Relaxed structures from a DFT study of trisilylamine adsorbed on bare W(110)

They can include metastable forms and reference structures, such as a clean host or a free molecule. Learned potentials proposed many of the starting structures, and made any amorphous part.

A slab (H9NSi3W64), relaxed in r2SCAN+rVV10 with the first 32 atoms held:
77
Lattice="10.9511 0 0 -3.6504 10.3248 0 0 0 28" pbc="T T F"
W 0.913 1.291 5
W 3.65 1.291 5
W 6.388 1.291 5
W 9.126 1.291 5
W 0 3.872 5
W 2.738 3.872 5
W 5.476 3.872 5
W 8.213 3.872 5
W -0.913 6.453 5
W 1.825 6.453 5
W 4.563 6.453 5
W 7.301 6.453 5
W -1.825 9.034 5
W 0.913 9.034 5
W 3.65 9.034 5
W 6.388 9.034 5
W 0 0 7.235
W 2.738 0 7.235
W 5.476 0 7.235
W 8.213 0 7.235
W -0.913 2.581 7.235
W 1.825 2.581 7.235
W 4.563 2.581 7.235
W 7.301 2.581 7.235
W -1.825 5.162 7.235
W 0.913 5.162 7.235
W 3.65 5.162 7.235
W 6.388 5.162 7.235
W -2.738 7.744 7.235
W 0 7.744 7.235
W 2.738 7.744 7.235
W 5.476 7.744 7.235
W 0.921 1.296 9.476
W 3.654 1.29 9.478
W 6.396 1.286 9.482
W 9.148 1.301 9.476
W -0.003 3.875 9.489
W 2.731 3.859 9.469
W 5.454 3.862 9.469
W 8.208 3.877 9.483
W 1.824 6.431 9.473
W 4.561 6.445 9.472
W -0.915 6.452 9.483
W 7.297 6.453 9.456
W 0.919 9.03 9.478
W 3.654 9.03 9.461
W -1.825 9.055 9.477
W 6.393 9.051 9.475
W 2.732 0.001 11.639
W 5.441 0.016 11.643
W -0.907 2.574 11.638
W 1.828 2.58 11.634
W 4.573 2.579 11.637
W 7.309 2.592 11.642
W 0.94 5.155 11.639
W 5.473 7.75 11.626
W 8.172 0.027 11.695
W -1.8 5.141 11.679
W 3.679 5.175 11.727
W 6.424 5.154 11.698
W 0.002 7.748 11.662
W -2.715 7.754 11.663
W 2.702 7.77 11.69
W 7.292 10.297 11.75
H -1.465 6.828 12.756
H 8.357 0.012 13.5
H 6.828 5.353 13.466
H 3.548 5.546 13.532
H 2.74 7.639 13.501
H 6.946 10.121 13.638
Si 7.063 8.493 13.749
Si 3.934 8.832 13.679
Si 5.19 5.965 13.752
N 5.392 7.772 13.892
H 3.41 9.208 15.016
H 5.181 5.44 15.141
H 7.653 8.433 15.114

A slab (H9NSi3W64), relaxed in rev-vdW-DF2 with the first 32 atoms held:
77
Lattice="10.9873 0 0 -3.6624 10.3589 0 0 0 28.0924" pbc="T T F"
W 0.916 1.295 5.016
W 3.662 1.295 5.016
W 6.409 1.295 5.016
W 9.156 1.295 5.016
W 0 3.885 5.016
W 2.747 3.885 5.016
W 5.494 3.885 5.016
W 8.24 3.885 5.016
W -0.916 6.474 5.016
W 1.831 6.474 5.016
W 4.578 6.474 5.016
W 7.325 6.474 5.016
W -1.831 9.064 5.016
W 0.916 9.064 5.016
W 3.662 9.064 5.016
W 6.409 9.064 5.016
W 0 0 7.259
W 2.747 0 7.259
W 5.494 0 7.259
W 8.24 0 7.259
W -0.916 2.59 7.259
W 1.831 2.59 7.259
W 4.578 2.59 7.259
W 7.325 2.59 7.259
W -1.831 5.179 7.259
W 0.916 5.179 7.259
W 3.662 5.179 7.259
W 6.409 5.179 7.259
W -2.747 7.77 7.259
W 0 7.77 7.259
W 2.747 7.77 7.259
W 5.494 7.77 7.259
W 0.907 1.281 9.501
W 3.642 1.286 9.502
W 6.402 1.299 9.512
W 9.151 1.298 9.509
W -0.001 3.857 9.496
W 2.738 3.873 9.498
W 5.487 3.889 9.491
W 8.234 3.89 9.512
W -0.908 6.471 9.515
W 1.837 6.47 9.48
W 4.586 6.486 9.497
W 7.326 6.496 9.502
W -1.822 9.058 9.519
W 0.921 9.058 9.515
W 3.688 9.074 9.496
W 6.419 9.077 9.501
W 3.673 5.172 11.645
W 2.752 0.005 11.678
W 5.496 0 11.68
W 8.241 0.004 11.673
W 4.623 2.565 11.73
W 7.359 2.566 11.684
W 10.068 2.588 11.673
W 6.448 5.145 11.73
W -1.831 5.178 11.68
W 0.889 5.214 11.709
W -0.029 7.79 11.705
W 2.705 7.783 11.709
W 8.237 7.762 11.678
W -3.658 10.356 11.665
W 1.837 2.615 11.761
W 5.472 7.755 11.761
H 0.868 5.676 13.479
H 2.264 7.648 13.479
H 4.456 2.566 13.55
H 2.252 2.664 13.578
H 6.393 5.3 13.551
H 5.564 7.35 13.578
Si 5.184 4.103 13.726
Si 2.046 4.355 13.786
Si 3.902 6.98 13.786
N 3.693 5.159 13.914
H 5.684 3.749 15.089
H 1.549 4.184 15.184
H 3.897 7.505 15.184

A slab (H9NSi3W64), relaxed in vdW-DF2 with the first 32 atoms held:
77
Lattice="11.2424 0 0 -3.7475 10.5994 0 0 0 28.7448" pbc="T T F"
W 0.937 1.325 5.133
W 3.747 1.325 5.133
W 6.558 1.325 5.133
W 9.369 1.325 5.133
W 0 3.975 5.133
W 2.811 3.975 5.133
W 5.622 3.975 5.133
W 8.431 3.975 5.133
W -0.937 6.625 5.133
W 1.873 6.625 5.133
W 4.684 6.625 5.133
W 7.495 6.625 5.133
W -1.874 9.274 5.133
W 0.937 9.274 5.133
W 3.747 9.274 5.133
W 6.558 9.274 5.133
W 0 0 7.428
W 2.811 0 7.428
W 5.622 0 7.428
W 8.431 0 7.428
W -0.937 2.65 7.428
W 1.873 2.65 7.428
W 4.684 2.65 7.428
W 7.495 2.65 7.428
W -1.874 5.299 7.428
W 0.937 5.299 7.428
W 3.747 5.299 7.428
W 6.558 5.299 7.428
W -2.811 7.95 7.428
W 0 7.95 7.428
W 2.811 7.95 7.428
W 5.622 7.95 7.428
W 0.929 1.312 9.726
W 3.726 1.319 9.729
W 6.549 1.33 9.734
W 9.365 1.328 9.73
W 0.001 3.946 9.721
W 2.799 3.96 9.725
W 5.617 3.978 9.72
W 8.424 3.982 9.734
W -0.928 6.62 9.738
W 1.878 6.621 9.709
W 4.695 6.64 9.725
W 7.494 6.647 9.729
W -1.865 9.268 9.741
W 0.945 9.268 9.738
W 3.775 9.283 9.721
W 6.568 9.286 9.726
W 2.815 0.007 11.95
W 8.435 0.003 11.944
W 10.304 2.646 11.944
W 3.758 5.293 11.89
W 8.426 7.943 11.949
W -3.74 10.594 11.938
W 5.624 0.002 11.951
W 4.744 2.624 12.017
W 7.538 2.619 11.954
W 1.881 2.682 12.048
W 0.904 5.338 11.995
W 6.602 5.253 12.017
W 9.368 5.297 11.95
W 5.593 7.932 12.048
W -0.035 7.974 11.968
W 2.763 7.967 11.995
H 0.959 5.755 13.806
H 2.389 7.776 13.807
H 4.558 2.703 13.861
H 2.299 2.819 13.897
H 6.468 5.398 13.862
H 5.604 7.494 13.897
Si 5.269 4.224 14.057
Si 2.1 4.479 14.121
Si 3.973 7.128 14.122
N 3.766 5.288 14.219
H 5.761 3.875 15.411
H 1.621 4.312 15.514
H 3.971 7.635 15.514

A slab (H9NSi3W64), relaxed in rev-vdW-DF2 with the first 32 atoms held:
77
Lattice="10.9873 0 0 -3.6624 10.3589 0 0 0 28.0924" pbc="T T F"
W 0.916 1.295 5.016
W 3.662 1.295 5.016
W 6.409 1.295 5.016
W 9.156 1.295 5.016
W 0 3.885 5.016
W 2.747 3.885 5.016
W 5.494 3.885 5.016
W 8.24 3.885 5.016
W -0.916 6.474 5.016
W 1.831 6.474 5.016
W 4.578 6.474 5.016
W 7.325 6.474 5.016
W -1.831 9.064 5.016
W 0.916 9.064 5.016
W 3.662 9.064 5.016
W 6.409 9.064 5.016
W 0 0 7.259
W 2.747 0 7.259
W 5.494 0 7.259
W 8.24 0 7.259
W -0.916 2.59 7.259
W 1.831 2.59 7.259
W 4.578 2.59 7.259
W 7.325 2.59 7.259
W -1.831 5.179 7.259
W 0.916 5.179 7.259
W 3.662 5.179 7.259
W 6.409 5.179 7.259
W -2.747 7.77 7.259
W 0 7.77 7.259
W 2.747 7.77 7.259
W 5.494 7.77 7.259
W 0.925 1.302 9.505
W 3.668 1.292 9.508
W 6.417 1.291 9.512
W 9.178 1.305 9.504
W -0.004 3.889 9.518
W 2.739 3.871 9.498
W 5.471 3.876 9.497
W 8.234 3.89 9.511
W -0.918 6.474 9.512
W 1.832 6.452 9.501
W 4.575 6.465 9.499
W 7.32 6.475 9.483
W -1.832 9.085 9.505
W 0.923 9.059 9.506
W 3.667 9.06 9.488
W 6.416 9.082 9.502
W 5.491 7.776 11.649
W 2.742 0.004 11.673
W 5.459 0.017 11.678
W 8.196 0.029 11.726
W -0.909 2.584 11.672
W 1.834 2.589 11.67
W 4.586 2.587 11.673
W 7.332 2.6 11.676
W -1.804 5.157 11.711
W 0.941 5.171 11.672
W 6.45 5.171 11.727
W -2.722 7.774 11.697
W 0.005 7.774 11.695
W 2.708 7.798 11.722
W 3.691 5.191 11.759
W 7.318 10.333 11.779
H -1.476 6.854 12.805
H 8.396 0.015 13.542
H 6.881 5.378 13.499
H 2.751 7.655 13.544
H 3.557 5.587 13.573
Si 3.945 8.864 13.725
H 6.958 10.15 13.676
Si 5.217 5.975 13.794
Si 7.101 8.513 13.796
N 5.412 7.796 13.918
H 3.424 9.239 15.074
H 5.216 5.452 15.192
H 7.67 8.47 15.183

A slab (H9NSi3W64), relaxed in vdW-DF2 with the first 32 atoms held:
77
Lattice="11.2424 0 0 -3.7475 10.5994 0 0 0 28.7448" pbc="T T F"
W 0.937 1.325 5.133
W 3.747 1.325 5.133
W 6.558 1.325 5.133
W 9.369 1.325 5.133
W 0 3.975 5.133
W 2.811 3.975 5.133
W 5.622 3.975 5.133
W 8.431 3.975 5.133
W -0.937 6.625 5.133
W 1.873 6.625 5.133
W 4.684 6.625 5.133
W 7.495 6.625 5.133
W -1.874 9.274 5.133
W 0.937 9.274 5.133
W 3.747 9.274 5.133
W 6.558 9.274 5.133
W 0 0 7.428
W 2.811 0 7.428
W 5.622 0 7.428
W 8.431 0 7.428
W -0.937 2.65 7.428
W 1.873 2.65 7.428
W 4.684 2.65 7.428
W 7.495 2.65 7.428
W -1.874 5.299 7.428
W 0.937 5.299 7.428
W 3.747 5.299 7.428
W 6.558 5.299 7.428
W -2.811 7.95 7.428
W 0 7.95 7.428
W 2.811 7.95 7.428
W 5.622 7.95 7.428
W 0.945 1.332 9.73
W 3.752 1.323 9.729
W 6.568 1.32 9.734
W 9.391 1.332 9.731
W -0.004 3.979 9.739
W 2.803 3.962 9.721
W 5.596 3.967 9.722
W 8.423 3.981 9.735
W -0.942 6.626 9.736
W 1.877 6.603 9.728
W 4.679 6.612 9.725
W 7.49 6.623 9.709
W -1.877 9.296 9.73
W 0.945 9.267 9.73
W 3.75 9.271 9.717
W 6.568 9.296 9.729
W 2.804 0.008 11.943
W 5.578 0.025 11.947
W -0.93 2.646 11.944
W 4.689 2.648 11.944
W 1.875 2.651 11.943
W 7.502 2.659 11.948
W 0.969 5.288 11.942
W 5.621 7.955 11.89
W 8.376 0.027 12.014
W -1.841 5.273 11.979
W 3.782 5.314 12.045
W 6.606 5.285 12.012
W -2.79 7.955 11.989
W 0.01 7.957 11.966
W 2.764 7.992 12.01
W 7.49 10.571 12.06
H -1.512 7.008 13.067
H 6.961 5.536 13.825
H 3.727 5.743 13.888
H 2.892 7.86 13.856
H 4.844 10.536 13.853
H 7.112 10.269 14.003
Si 5.355 6.121 14.129
Si 7.28 8.668 14.142
Si 4.087 9.035 14.059
N 5.56 7.953 14.223
H 3.576 9.406 15.4
H 5.346 5.603 15.518
H 7.811 8.632 15.534
